Relaxed structures from a DFT study of these cases:
- the etch reaction LaCl3(s) + 3 H2(g) → LaH3(g) + 3 HCl(g) of bulk LaCl3 (P63/m)
- the reaction La* + 3 Cl* + 3 H2(g) → La vacancy + LaH3(g) + 3 HCl(g) at a top La atom (originally bonded to 8 Cl) on LaCl3(10-10)
- a top La atom (originally bonded to 8 Cl) carrying 3 H (the surface has 3 Cl fewer) on LaCl3(10-10)
- a top La atom (originally bonded to 8 Cl) carrying 2 H (the surface has 2 Cl fewer) on LaCl3(10-10)
- the reaction La* + 3 Cl* → La vacancy + LaCl3(g) at a top La atom (originally bonded to 8 Cl) on LaCl3(10-10)
- the reaction LaH2* + Cl* + H2(g) → LaH3* + HCl(g) at a top La atom (originally bonded to 8 Cl) on LaCl3(10-10)
- the reaction LaH3* → La vacancy + LaH3(g) at a top La atom (originally bonded to 8 Cl) on LaCl3(10-10)

They can include metastable forms and reference structures, such as a clean host or a free molecule. Learned potentials proposed many of the starting structures, and made any amorphous part.

A slab (72 Cl and 24 La atoms), relaxed in r2SCAN+rVV10 with the first 24 atoms held:
96
Lattice="14.9225 0 0 7.4612 13.1115 0 0 0 32.5" pbc="T T F"
Cl 4.605 1.092 6.001
Cl 12.065 1.092 6
Cl 4.604 5.463 6
Cl 12.065 5.463 6
Cl 12.065 9.834 6
Cl 19.526 9.833 6.001
Cl 1.692 1.092 7.381
Cl 9.152 1.092 7.381
Cl 9.153 5.463 7.381
Cl 16.614 5.463 7.381
Cl 9.153 9.833 7.381
Cl 16.614 9.833 7.381
La 3.735 3.277 7.649
La 11.196 3.277 7.649
La 11.196 7.648 7.649
La 18.657 7.647 7.649
La 11.196 12.018 7.649
La 18.657 12.018 7.649
Cl 6.613 3.278 7.957
Cl 14.074 3.277 7.956
Cl 6.613 7.648 7.957
Cl 14.074 7.648 7.956
Cl 14.074 12.018 7.957
Cl 21.535 12.018 7.956
Cl 4.498 1.092 9.485
Cl 11.962 1.092 9.484
Cl 4.497 5.462 9.485
Cl 11.959 5.463 9.484
Cl 11.959 9.834 9.485
Cl 19.42 9.832 9.485
La 7.427 1.091 9.769
La 14.889 1.093 9.769
La 7.428 5.462 9.769
La 14.89 5.463 9.769
La 7.427 9.833 9.769
La 14.89 9.833 9.769
Cl 1.937 3.277 9.97
Cl 9.395 3.277 9.969
Cl 9.396 7.647 9.968
Cl 16.859 7.649 9.969
Cl 9.397 12.018 9.97
Cl 16.857 12.018 9.97
Cl 6.287 3.277 11.387
Cl 13.749 3.277 11.385
Cl 6.287 7.646 11.385
Cl 13.749 7.647 11.385
Cl 13.747 12.018 11.385
Cl 21.21 12.019 11.386
Cl 1.172 1.094 12.471
Cl 8.634 1.093 12.47
Cl 8.634 5.464 12.47
Cl 16.094 5.463 12.471
Cl 8.633 9.836 12.47
Cl 16.094 9.835 12.471
Cl 5.525 1.094 13.886
Cl 12.983 1.093 13.882
Cl 5.524 5.463 13.885
Cl 12.985 5.462 13.884
Cl 12.984 9.833 13.884
Cl 20.446 9.834 13.882
La 7.494 3.279 14.085
La 14.952 3.277 14.087
La 7.493 7.649 14.083
La 14.953 7.648 14.084
La 7.491 12.02 14.085
La 14.952 12.019 14.085
Cl 2.959 3.278 14.37
Cl 10.424 3.278 14.37
Cl 10.424 7.649 14.369
Cl 17.885 7.648 14.368
Cl 10.42 12.022 14.372
Cl 17.882 12.018 14.371
Cl 0.846 1.091 15.901
Cl 8.309 1.092 15.899
Cl 8.309 5.466 15.896
Cl 15.77 5.463 15.898
Cl 8.311 9.834 15.896
Cl 15.769 9.833 15.896
La 3.725 1.095 16.207
La 11.187 1.092 16.204
La 3.723 5.462 16.203
La 11.186 5.464 16.206
La 11.188 9.834 16.204
La 18.646 9.833 16.203
Cl 5.77 3.279 16.474
Cl 13.228 3.278 16.479
Cl 5.768 7.649 16.476
Cl 13.231 7.648 16.475
Cl 13.23 12.02 16.477
Cl 20.689 12.017 16.475
Cl 10.311 3.277 17.85
Cl 2.852 3.279 17.853
Cl 17.774 7.649 17.851
Cl 10.317 7.651 17.851
Cl 10.311 12.019 17.851
Cl 17.781 12.019 17.85

A slab (70 Cl, 2 H and 24 La atoms), relaxed in r2SCAN+rVV10 with the first 24 atoms held:
96
Lattice="14.9225 0 0 7.4612 13.1115 0 0 0 32.5" pbc="T T F"
Cl 4.605 1.092 6.001
Cl 12.065 1.092 6
Cl 4.604 5.463 6
Cl 12.065 5.463 6
Cl 12.065 9.834 6
Cl 19.526 9.833 6.001
Cl 1.692 1.092 7.381
Cl 9.152 1.092 7.381
Cl 9.153 5.463 7.381
Cl 16.614 5.463 7.381
Cl 9.153 9.833 7.381
Cl 16.614 9.833 7.381
La 3.735 3.277 7.649
La 11.196 3.277 7.649
La 11.196 7.648 7.649
La 18.657 7.647 7.649
La 11.196 12.018 7.649
La 18.657 12.018 7.649
Cl 6.613 3.278 7.957
Cl 14.074 3.277 7.956
Cl 6.613 7.648 7.957
Cl 14.074 7.648 7.956
Cl 14.074 12.018 7.957
Cl 21.535 12.018 7.956
Cl 4.503 1.087 9.484
Cl 11.952 1.101 9.474
Cl 4.495 5.45 9.485
Cl 11.956 5.475 9.485
Cl 11.964 9.838 9.483
Cl 19.413 9.824 9.474
La 7.438 1.078 9.782
La 14.884 1.095 9.76
La 7.425 5.453 9.767
La 14.887 5.472 9.767
La 7.422 9.831 9.76
La 14.9 9.847 9.782
Cl 1.929 3.276 9.979
Cl 9.397 3.271 9.983
Cl 9.39 7.649 9.978
Cl 16.858 7.655 9.983
Cl 9.389 12.018 9.974
Cl 16.873 12.018 9.97
Cl 21.154 12.019 11.318
Cl 6.297 3.236 11.393
Cl 13.715 3.297 11.355
Cl 6.254 7.628 11.356
Cl 13.758 7.689 11.393
Cl 13.781 12.018 11.4
Cl 8.689 1.035 12.537
Cl 1.068 1.069 12.482
Cl 8.573 5.465 12.477
Cl 16.034 5.461 12.477
Cl 8.53 9.856 12.481
Cl 16.151 9.891 12.536
Cl 12.814 1.088 13.713
Cl 20.275 9.837 13.713
Cl 5.512 1.055 13.905
Cl 5.453 5.432 13.867
Cl 12.914 5.494 13.865
Cl 12.974 9.871 13.903
La 7.44 3.261 14.108
La 14.865 3.276 14.057
La 7.404 7.65 14.058
La 14.901 7.665 14.108
La 7.248 12.018 14.073
La 15.008 12.019 14.165
Cl 10.346 3.299 14.332
Cl 17.807 7.626 14.333
Cl 2.858 3.238 14.364
Cl 10.321 7.687 14.362
Cl 10.299 12.018 14.367
H 17.583 12.018 14.928
H 20.17 12.019 15.646
Cl 0.64 1.012 15.898
Cl 8.227 5.465 15.891
Cl 15.688 5.46 15.89
Cl 8.103 9.914 15.899
La 11.158 0.956 16.027
Cl 8.298 1.054 15.952
Cl 15.759 9.871 15.952
La 18.619 9.97 16.026
La 3.612 1.067 16.178
La 11.106 5.439 16.192
La 3.644 5.485 16.193
La 11.075 9.858 16.178
Cl 13.156 3.238 16.384
Cl 5.695 7.687 16.383
Cl 5.684 3.254 16.465
Cl 13.146 7.67 16.464
Cl 13.139 12.019 16.492
Cl 10.298 3.215 17.766
Cl 2.745 3.258 17.808
Cl 10.207 7.666 17.807
Cl 17.757 7.708 17.766
Cl 10.214 12.018 17.851
Cl 18.254 12.017 17.922

A slab (70 Cl, 2 H and 24 La atoms), relaxed in r2SCAN+rVV10 with the first 24 atoms held:
96
Lattice="14.9225 0 0 7.4612 13.1115 0 0 0 32.5" pbc="T T F"
Cl 4.605 1.092 6.001
Cl 12.065 1.092 6
Cl 4.604 5.463 6
Cl 12.065 5.463 6
Cl 12.065 9.834 6
Cl 19.526 9.833 6.001
Cl 1.692 1.092 7.381
Cl 9.152 1.092 7.381
Cl 9.153 5.463 7.381
Cl 16.614 5.463 7.381
Cl 9.153 9.833 7.381
Cl 16.614 9.833 7.381
La 3.735 3.277 7.649
La 11.196 3.277 7.649
La 11.196 7.648 7.649
La 18.657 7.647 7.649
La 11.196 12.018 7.649
La 18.657 12.018 7.649
Cl 6.613 3.278 7.957
Cl 14.074 3.277 7.956
Cl 6.613 7.648 7.957
Cl 14.074 7.648 7.956
Cl 14.074 12.018 7.957
Cl 21.535 12.018 7.956
Cl 4.495 1.091 9.485
Cl 11.961 1.094 9.489
Cl 4.498 5.461 9.485
Cl 11.962 5.463 9.488
Cl 11.961 9.834 9.487
Cl 19.424 9.833 9.485
La 7.423 1.09 9.751
La 14.89 1.091 9.774
La 7.426 5.465 9.769
La 14.892 5.461 9.772
La 7.428 9.836 9.775
La 14.89 9.833 9.773
Cl 1.937 3.274 9.97
Cl 9.398 3.287 9.96
Cl 16.858 7.645 9.971
Cl 9.395 7.654 9.972
Cl 9.396 12.02 9.972
Cl 16.861 12.008 9.955
Cl 6.299 3.272 11.386
Cl 13.769 3.276 11.394
Cl 13.752 7.643 11.397
Cl 6.278 7.655 11.393
Cl 13.762 12.019 11.39
Cl 21.217 12.023 11.399
Cl 8.667 1.079 12.384
Cl 1.185 1.087 12.493
Cl 8.613 5.48 12.455
Cl 16.115 5.452 12.48
Cl 8.628 9.843 12.486
Cl 16.096 9.833 12.465
Cl 5.58 1.086 13.873
Cl 13.008 1.112 13.876
Cl 5.55 5.429 13.916
Cl 13.025 5.442 13.882
Cl 20.454 9.839 13.891
Cl 13.02 9.866 13.907
La 7.566 3.207 14.069
Cl 10.461 3.321 14.108
La 14.982 3.269 14.108
La 7.499 7.639 14.085
La 14.973 7.651 14.084
La 7.492 12.022 14.121
La 15.019 12.086 14.086
Cl 10.431 7.637 14.342
Cl 17.888 12.027 14.258
Cl 3 3.262 14.393
Cl 17.906 7.648 14.375
Cl 10.448 12.019 14.394
H 8.549 1.193 15.25
Cl 0.866 1.095 15.937
Cl 8.318 5.413 15.892
Cl 15.8 5.44 15.917
Cl 8.333 9.835 15.91
Cl 15.787 9.836 15.879
La 10.98 1.213 15.996
La 11.161 5.37 16.12
La 3.781 1.078 16.212
La 3.769 5.466 16.206
La 11.227 9.799 16.193
La 18.636 9.879 16.176
Cl 5.892 3.154 16.483
Cl 13.124 3.243 16.524
Cl 13.25 7.628 16.451
Cl 5.785 7.66 16.472
Cl 20.601 12.05 16.467
Cl 13.361 12.125 16.487
H 10.357 3.283 16.914
Cl 17.537 12.203 17.652
Cl 10.337 7.585 17.807
Cl 17.803 7.678 17.835
Cl 2.958 3.289 17.871
Cl 10.419 11.979 17.864

A slab (70 Cl, 2 H and 24 La atoms), relaxed in r2SCAN+rVV10 with the first 24 atoms held:
96
Lattice="14.9225 0 0 7.4612 13.1115 0 0 0 32.5" pbc="T T F"
Cl 4.605 1.092 6.001
Cl 12.065 1.092 6
Cl 4.604 5.463 6
Cl 12.065 5.463 6
Cl 12.065 9.834 6
Cl 19.526 9.833 6.001
Cl 1.692 1.092 7.381
Cl 9.152 1.092 7.381
Cl 9.153 5.463 7.381
Cl 16.614 5.463 7.381
Cl 9.153 9.833 7.381
Cl 16.614 9.833 7.381
La 3.735 3.277 7.649
La 11.196 3.277 7.649
La 11.196 7.648 7.649
La 18.657 7.647 7.649
La 11.196 12.018 7.649
La 18.657 12.018 7.649
Cl 6.613 3.278 7.957
Cl 14.074 3.277 7.956
Cl 6.613 7.648 7.957
Cl 14.074 7.648 7.956
Cl 14.074 12.018 7.957
Cl 21.535 12.018 7.956
Cl 4.496 1.09 9.489
Cl 11.953 1.093 9.474
Cl 4.499 5.461 9.487
Cl 11.965 5.457 9.497
Cl 11.962 9.836 9.488
Cl 19.427 9.838 9.496
La 7.426 1.088 9.751
La 14.881 1.093 9.767
La 7.432 5.469 9.762
La 14.89 5.451 9.785
La 7.425 9.845 9.785
La 14.897 9.829 9.767
Cl 1.93 3.268 9.967
Cl 9.398 3.281 9.953
Cl 16.862 7.638 9.961
Cl 9.397 7.661 9.959
Cl 9.387 12.027 9.969
Cl 16.864 12.014 9.951
Cl 13.728 3.204 11.436
Cl 6.305 3.279 11.374
Cl 13.779 7.645 11.394
Cl 6.316 7.654 11.394
Cl 13.778 12.012 11.383
Cl 21.185 12.094 11.443
Cl 8.681 1.081 12.403
Cl 8.683 5.477 12.434
Cl 16.157 9.836 12.443
Cl 1.204 1.091 12.476
Cl 16.13 5.423 12.453
Cl 8.649 9.875 12.457
Cl 5.615 1.086 13.869
Cl 13.092 5.447 13.866
Cl 5.613 5.46 13.879
Cl 5.612 9.838 13.885
Cl 13.079 9.841 13.886
La 7.587 3.267 14.025
Cl 10.627 3.237 14.083
La 14.997 3.196 14.111
La 15.047 7.638 14.074
La 7.579 7.658 14.082
La 15.057 12.034 14.061
La 7.527 12.101 14.11
Cl 18.048 12.07 14.23
H 13.483 1.151 14.284
Cl 10.496 7.633 14.313
Cl 17.971 7.647 14.337
Cl 3.027 3.256 14.361
Cl 10.487 12.024 14.365
Cl 8.471 1.157 15.827
Cl 8.423 5.367 15.866
Cl 15.86 5.444 15.879
Cl 8.392 9.841 15.886
Cl 15.887 9.868 15.856
Cl 0.964 1.094 15.955
La 11.391 1.189 15.966
La 11.271 5.351 16.096
La 3.835 1.08 16.197
La 3.805 5.456 16.177
La 11.268 9.799 16.175
La 18.741 9.872 16.162
Cl 5.86 3.265 16.432
Cl 13.326 7.637 16.429
Cl 13.344 12.027 16.447
Cl 20.795 12.066 16.44
Cl 13.346 3.275 16.523
Cl 5.87 7.636 16.462
H 10.664 3.238 16.919
Cl 17.896 12.123 17.704
Cl 10.409 7.55 17.774
Cl 17.866 7.682 17.803
Cl 10.44 11.98 17.846
Cl 2.977 3.284 17.852

A slab (70 Cl, 2 H and 24 La atoms), relaxed in r2SCAN+rVV10 with the first 24 atoms held:
96
Lattice="14.9225 0 0 7.4612 13.1115 0 0 0 32.5" pbc="T T F"
Cl 4.605 1.092 6.001
Cl 12.065 1.092 6
Cl 4.604 5.463 6
Cl 12.065 5.463 6
Cl 12.065 9.834 6
Cl 19.526 9.833 6.001
Cl 1.692 1.092 7.381
Cl 9.152 1.092 7.381
Cl 9.153 5.463 7.381
Cl 16.614 5.463 7.381
Cl 9.153 9.833 7.381
Cl 16.614 9.833 7.381
La 3.735 3.277 7.649
La 11.196 3.277 7.649
La 11.196 7.648 7.649
La 18.657 7.647 7.649
La 11.196 12.018 7.649
La 18.657 12.018 7.649
Cl 6.613 3.278 7.957
Cl 14.074 3.277 7.956
Cl 6.613 7.648 7.957
Cl 14.074 7.648 7.956
Cl 14.074 12.018 7.957
Cl 21.535 12.018 7.956
Cl 4.502 1.088 9.484
Cl 11.954 1.096 9.479
Cl 4.495 5.451 9.489
Cl 11.959 5.472 9.488
Cl 11.965 9.84 9.486
Cl 19.416 9.828 9.476
La 7.441 1.079 9.77
La 14.882 1.093 9.765
La 7.422 5.458 9.772
La 14.885 5.463 9.77
La 7.422 9.834 9.76
La 14.904 9.848 9.785
Cl 1.929 3.274 9.975
Cl 9.4 3.284 9.969
Cl 16.858 7.648 9.985
Cl 9.388 7.652 9.976
Cl 9.392 12.021 9.975
Cl 16.876 12.007 9.955
Cl 21.188 12.02 11.35
Cl 6.31 3.238 11.395
Cl 13.718 3.274 11.374
Cl 6.242 7.653 11.371
Cl 13.752 7.679 11.388
Cl 13.8 12.023 11.402
Cl 8.739 1.038 12.441
Cl 1.104 1.092 12.488
Cl 16.038 5.435 12.481
Cl 8.566 5.481 12.463
Cl 8.562 9.848 12.476
Cl 16.152 9.885 12.528
Cl 12.84 1.032 13.807
Cl 20.292 9.908 13.825
Cl 5.575 1.062 13.881
Cl 5.48 5.415 13.887
Cl 12.922 5.472 13.856
Cl 12.991 9.885 13.904
La 7.506 3.202 14.092
La 14.855 3.26 14.102
La 14.902 7.65 14.074
La 7.403 7.66 14.059
La 7.402 12.027 14.08
Cl 10.362 3.321 14.231
La 15.077 12.088 14.162
Cl 17.823 7.62 14.343
Cl 10.359 7.668 14.34
Cl 2.912 3.249 14.374
Cl 10.383 12.033 14.358
H 17.479 12.04 14.825
H 8.48 1.072 15.25
Cl 0.759 1.076 15.906
Cl 15.712 5.433 15.893
Cl 8.233 5.494 15.856
Cl 15.68 9.801 15.909
Cl 8.23 9.866 15.876
La 10.836 1.002 15.961
La 11.09 5.446 16.15
La 18.488 9.896 16.119
La 3.709 1.085 16.182
La 3.688 5.466 16.181
La 11.155 9.836 16.165
Cl 13.038 3.238 16.42
Cl 13.163 7.622 16.446
Cl 5.682 7.695 16.413
Cl 20.445 12.045 16.402
Cl 5.823 3.171 16.474
Cl 13.283 12.121 16.497
Cl 9.973 3.146 17.603
Cl 17.458 12.086 17.731
Cl 2.874 3.28 17.838
Cl 10.254 7.654 17.803
Cl 17.717 7.669 17.798
Cl 10.319 12.002 17.83

A slab (69 Cl, 3 H and 24 La atoms), relaxed in r2SCAN+rVV10 with the first 24 atoms held:
96
Lattice="14.9225 0 0 7.4612 13.1115 0 0 0 32.5" pbc="T T F"
Cl 4.605 1.092 6.001
Cl 12.065 1.092 6
Cl 4.604 5.463 6
Cl 12.065 5.463 6
Cl 12.065 9.834 6
Cl 19.526 9.833 6.001
Cl 1.692 1.092 7.381
Cl 9.152 1.092 7.381
Cl 9.153 5.463 7.381
Cl 16.614 5.463 7.381
Cl 9.153 9.833 7.381
Cl 16.614 9.833 7.381
La 3.735 3.277 7.649
La 11.196 3.277 7.649
La 11.196 7.648 7.649
La 18.657 7.647 7.649
La 11.196 12.018 7.649
La 18.657 12.018 7.649
Cl 6.613 3.278 7.957
Cl 14.074 3.277 7.956
Cl 6.613 7.648 7.957
Cl 14.074 7.648 7.956
Cl 14.074 12.018 7.957
Cl 21.535 12.018 7.956
Cl 4.501 1.088 9.483
Cl 11.951 1.101 9.476
Cl 4.494 5.447 9.487
Cl 11.959 5.477 9.487
Cl 11.965 9.84 9.484
Cl 19.414 9.824 9.475
La 7.44 1.078 9.77
La 14.882 1.096 9.766
La 7.424 5.452 9.767
La 14.886 5.469 9.771
La 7.421 9.833 9.76
La 14.902 9.848 9.785
Cl 1.927 3.273 9.982
Cl 9.402 3.28 9.972
Cl 9.388 7.654 9.98
Cl 16.858 7.651 9.988
Cl 9.386 12.022 9.977
Cl 16.877 12.008 9.957
Cl 21.152 12.021 11.326
Cl 6.315 3.229 11.399
Cl 13.716 3.294 11.367
Cl 6.245 7.63 11.355
Cl 13.758 7.692 11.399
Cl 13.793 12.022 11.4
Cl 8.738 1.028 12.453
Cl 1.054 1.068 12.504
Cl 16.028 5.447 12.49
Cl 8.562 5.472 12.464
Cl 8.524 9.87 12.488
Cl 16.154 9.899 12.539
Cl 12.806 1.087 13.726
Cl 20.273 9.831 13.71
Cl 5.558 1.058 13.891
Cl 5.473 5.393 13.887
Cl 12.917 5.497 13.865
Cl 12.986 9.894 13.924
La 7.401 7.646 14.04
La 7.503 3.193 14.109
La 14.848 3.272 14.093
La 14.908 7.673 14.102
La 7.232 12.021 14.092
Cl 10.36 3.333 14.207
La 15.053 12.083 14.165
Cl 17.816 7.611 14.323
Cl 10.331 7.689 14.347
Cl 2.872 3.228 14.379
Cl 10.319 12.029 14.382
H 17.439 12.04 14.854
H 8.51 1.037 15.264
H 20.059 11.974 15.627
Cl 0.645 1.02 15.92
La 10.906 0.951 15.864
Cl 15.699 5.447 15.901
Cl 8.226 5.479 15.86
Cl 8.124 9.916 15.895
Cl 15.747 9.859 15.936
La 18.591 9.957 16.009
La 11.081 5.435 16.147
La 3.655 1.069 16.18
La 3.673 5.477 16.183
La 11.107 9.855 16.166
Cl 13.045 3.238 16.396
Cl 5.696 7.697 16.376
Cl 5.787 3.159 16.475
Cl 13.144 7.655 16.457
Cl 13.244 12.116 16.505
Cl 9.999 3.085 17.551
Cl 2.827 3.269 17.824
Cl 10.214 7.655 17.787
Cl 17.763 7.7 17.756
Cl 18.016 12.06 17.81
Cl 10.286 12.003 17.855

A slab (69 Cl, 3 H and 24 La atoms), relaxed in r2SCAN+rVV10 with the first 24 atoms held:
96
Lattice="14.9225 0 0 7.4612 13.1115 0 0 0 32.5" pbc="T T F"
Cl 4.605 1.092 6.001
Cl 12.065 1.092 6
Cl 4.604 5.463 6
Cl 12.065 5.463 6
Cl 12.065 9.834 6
Cl 19.526 9.833 6.001
Cl 1.692 1.092 7.381
Cl 9.152 1.092 7.381
Cl 9.153 5.463 7.381
Cl 16.614 5.463 7.381
Cl 9.153 9.833 7.381
Cl 16.614 9.833 7.381
La 3.735 3.277 7.649
La 11.196 3.277 7.649
La 11.196 7.648 7.649
La 18.657 7.647 7.649
La 11.196 12.018 7.649
La 18.657 12.018 7.649
Cl 6.613 3.278 7.957
Cl 14.074 3.277 7.956
Cl 6.613 7.648 7.957
Cl 14.074 7.648 7.956
Cl 14.074 12.018 7.957
Cl 21.535 12.018 7.956
Cl 4.5 1.094 9.483
Cl 11.954 1.09 9.479
Cl 4.502 5.459 9.483
Cl 11.956 5.465 9.478
Cl 11.957 9.842 9.488
Cl 19.421 9.825 9.488
La 7.437 1.103 9.765
La 14.885 1.09 9.764
La 7.439 5.451 9.782
La 14.885 5.461 9.761
La 7.422 9.833 9.772
La 14.883 9.837 9.771
Cl 1.934 3.274 9.975
Cl 9.411 3.289 9.955
Cl 9.394 7.65 9.985
Cl 16.848 7.644 9.977
Cl 9.389 12.019 9.977
Cl 16.86 12.01 9.968
Cl 6.326 3.276 11.393
Cl 13.743 3.275 11.351
Cl 6.289 7.617 11.392
Cl 13.706 7.64 11.378
Cl 21.177 12.026 11.38
Cl 13.77 12.054 11.392
Cl 8.728 1.142 12.431
Cl 1.109 1.087 12.494
Cl 8.681 5.415 12.525
Cl 16.033 5.451 12.483
Cl 16.029 9.82 12.467
Cl 8.569 9.857 12.486
Cl 12.845 1.18 13.807
Cl 12.847 5.362 13.815
Cl 5.561 1.113 13.869
Cl 5.52 5.421 13.906
Cl 20.381 9.823 13.86
Cl 12.946 9.883 13.886
La 7.601 3.211 14.136
La 14.885 3.267 14.087
La 7.442 7.639 14.086
La 14.869 7.642 14.066
La 7.392 12.032 14.107
La 14.967 12.098 14.091
Cl 17.822 12.002 14.226
Cl 10.353 7.662 14.325
Cl 2.927 3.266 14.363
Cl 17.818 7.64 14.353
Cl 10.367 12.032 14.38
H 10.002 3.27 14.706
H 8.464 1.172 15.252
Cl 0.762 1.105 15.91
La 10.831 1.281 15.916
Cl 8.209 5.443 15.937
Cl 15.695 5.429 15.886
Cl 15.7 9.824 15.865
Cl 8.252 9.851 15.899
La 11.015 5.324 16.061
La 18.554 9.884 16.148
La 3.708 1.089 16.179
La 3.692 5.466 16.171
La 11.15 9.801 16.177
Cl 13.152 7.596 16.394
Cl 20.51 12.062 16.414
Cl 5.813 3.161 16.489
Cl 12.992 3.242 16.466
Cl 5.701 7.674 16.451
Cl 13.284 12.129 16.471
H 10.247 3.296 16.941
Cl 17.435 12.254 17.58
Cl 2.861 3.294 17.832
Cl 10.267 7.571 17.772
Cl 17.719 7.671 17.805
Cl 10.343 11.995 17.838

A slab (69 Cl, 3 H and 24 La atoms), relaxed in r2SCAN+rVV10 with the first 24 atoms held:
96
Lattice="14.9225 0 0 7.4612 13.1115 0 0 0 32.5" pbc="T T F"
Cl 4.605 1.092 6.001
Cl 12.065 1.092 6
Cl 4.604 5.463 6
Cl 12.065 5.463 6
Cl 12.065 9.834 6
Cl 19.526 9.833 6.001
Cl 1.692 1.092 7.381
Cl 9.152 1.092 7.381
Cl 9.153 5.463 7.381
Cl 16.614 5.463 7.381
Cl 9.153 9.833 7.381
Cl 16.614 9.833 7.381
La 3.735 3.277 7.649
La 11.196 3.277 7.649
La 11.196 7.648 7.649
La 18.657 7.647 7.649
La 11.196 12.018 7.649
La 18.657 12.018 7.649
Cl 6.613 3.278 7.957
Cl 14.074 3.277 7.956
Cl 6.613 7.648 7.957
Cl 14.074 7.648 7.956
Cl 14.074 12.018 7.957
Cl 21.535 12.018 7.956
Cl 4.504 1.087 9.487
Cl 11.943 1.102 9.46
Cl 4.499 5.448 9.488
Cl 11.961 5.468 9.496
Cl 11.966 9.84 9.486
Cl 19.419 9.831 9.487
La 7.443 1.077 9.77
La 14.876 1.1 9.757
La 7.433 5.456 9.763
La 14.881 5.46 9.783
La 7.417 9.843 9.769
La 14.904 9.84 9.778
Cl 1.919 3.271 9.975
Cl 9.404 3.272 9.968
Cl 16.86 7.642 9.973
Cl 9.391 7.661 9.967
Cl 9.376 12.028 9.969
Cl 16.878 12.011 9.954
Cl 6.331 3.236 11.393
Cl 13.685 3.22 11.416
Cl 6.279 7.632 11.359
Cl 13.78 7.681 11.398
Cl 13.808 12.014 11.397
Cl 21.112 12.108 11.376
Cl 8.639 5.471 12.444
Cl 8.758 1.024 12.475
Cl 1.118 1.073 12.475
Cl 16.064 5.424 12.458
Cl 8.561 9.898 12.451
Cl 16.204 9.874 12.504
Cl 20.365 9.85 13.706
Cl 5.615 1.06 13.89
Cl 5.551 5.424 13.858
Cl 13.004 5.496 13.866
Cl 13.061 9.866 13.9
La 7.488 7.672 14.037
La 7.556 3.247 14.074
La 14.918 3.202 14.081
La 14.984 7.647 14.098
La 15.095 12.015 14.134
La 7.307 12.115 14.072
H 13.37 1.117 14.192
Cl 10.534 3.272 14.181
Cl 17.891 7.61 14.288
Cl 10.397 7.711 14.32
Cl 2.939 3.222 14.353
Cl 10.393 12.04 14.354
H 17.718 11.988 14.812
H 20.264 12.143 15.458
La 11.388 0.974 15.798
Cl 8.341 5.447 15.834
Cl 8.475 1.045 15.863
Cl 15.781 5.447 15.877
Cl 15.854 9.878 15.931
Cl 8.177 9.957 15.869
Cl 0.78 1.012 15.956
La 18.697 9.961 15.978
La 11.199 5.443 16.15
La 3.732 1.071 16.175
La 3.738 5.475 16.163
La 11.153 9.87 16.154
Cl 5.807 3.246 16.436
Cl 13.263 3.226 16.377
Cl 5.791 7.685 16.361
Cl 13.231 7.674 16.452
Cl 13.252 12.026 16.472
Cl 10.391 3.203 17.636
Cl 17.845 7.725 17.721
Cl 2.883 3.275 17.811
Cl 10.279 7.663 17.761
Cl 18.482 12.101 17.78
Cl 10.336 12.011 17.852

A slab (69 Cl, 3 H and 24 La atoms), relaxed in r2SCAN+rVV10 with the first 24 atoms held:
96
Lattice="14.9225 0 0 7.4612 13.1115 0 0 0 32.5" pbc="T T F"
Cl 4.605 1.092 6.001
Cl 12.065 1.092 6
Cl 4.604 5.463 6
Cl 12.065 5.463 6
Cl 12.065 9.834 6
Cl 19.526 9.833 6.001
Cl 1.692 1.092 7.381
Cl 9.152 1.092 7.381
Cl 9.153 5.463 7.381
Cl 16.614 5.463 7.381
Cl 9.153 9.833 7.381
Cl 16.614 9.833 7.381
La 3.735 3.277 7.649
La 11.196 3.277 7.649
La 11.196 7.648 7.649
La 18.657 7.647 7.649
La 11.196 12.018 7.649
La 18.657 12.018 7.649
Cl 6.613 3.278 7.957
Cl 14.074 3.277 7.956
Cl 6.613 7.648 7.957
Cl 14.074 7.648 7.956
Cl 14.074 12.018 7.957
Cl 21.535 12.018 7.956
Cl 4.499 1.086 9.483
Cl 11.954 1.096 9.481
Cl 4.493 5.454 9.488
Cl 11.961 5.471 9.489
Cl 11.965 9.837 9.485
Cl 19.417 9.831 9.476
La 7.436 1.076 9.765
La 14.886 1.093 9.764
La 7.417 5.461 9.766
La 14.888 5.465 9.771
La 7.422 9.834 9.763
La 14.902 9.847 9.787
Cl 1.931 3.275 9.974
Cl 9.395 3.286 9.97
Cl 16.857 7.65 9.986
Cl 9.386 7.653 9.974
Cl 9.393 12.018 9.976
Cl 16.875 12.006 9.952
Cl 6.3 3.239 11.386
Cl 13.734 3.275 11.376
Cl 6.238 7.66 11.377
Cl 13.755 7.677 11.396
Cl 13.796 12.017 11.4
Cl 21.197 12.021 11.356
Cl 8.73 1.027 12.427
Cl 1.123 1.09 12.489
Cl 16.054 5.441 12.487
Cl 8.548 5.493 12.456
Cl 8.561 9.841 12.484
Cl 16.152 9.892 12.535
Cl 12.868 1.05 13.794
Cl 20.298 9.912 13.834
Cl 5.57 1.058 13.87
Cl 5.479 5.419 13.893
Cl 12.954 5.449 13.861
Cl 12.998 9.883 13.912
La 7.509 3.199 14.067
Cl 10.39 3.332 14.08
La 14.887 3.256 14.099
La 7.405 7.652 14.071
La 14.91 7.655 14.087
La 7.415 12.025 14.087
La 15.083 12.097 14.166
Cl 10.349 7.638 14.331
Cl 2.924 3.251 14.378
Cl 17.826 7.638 14.359
Cl 10.387 12.015 14.368
H 17.468 12.08 14.799
H 8.479 1.162 15.246
Cl 0.774 1.077 15.91
La 10.851 1.124 15.914
Cl 8.235 5.418 15.877
Cl 15.721 5.426 15.907
Cl 15.691 9.826 15.922
Cl 8.234 9.855 15.885
La 11.078 5.339 16.101
La 18.493 9.946 16.114
La 3.719 1.07 16.18
La 3.694 5.474 16.189
La 11.156 9.792 16.164
Cl 13.171 7.612 16.436
Cl 5.694 7.694 16.417
Cl 20.452 12.078 16.395
Cl 5.822 3.155 16.464
Cl 13.032 3.198 16.46
Cl 13.296 12.131 16.497
H 10.259 3.219 16.866
Cl 17.455 12.205 17.695
Cl 2.888 3.281 17.842
Cl 10.259 7.579 17.777
Cl 17.735 7.709 17.796
Cl 10.337 11.974 17.828
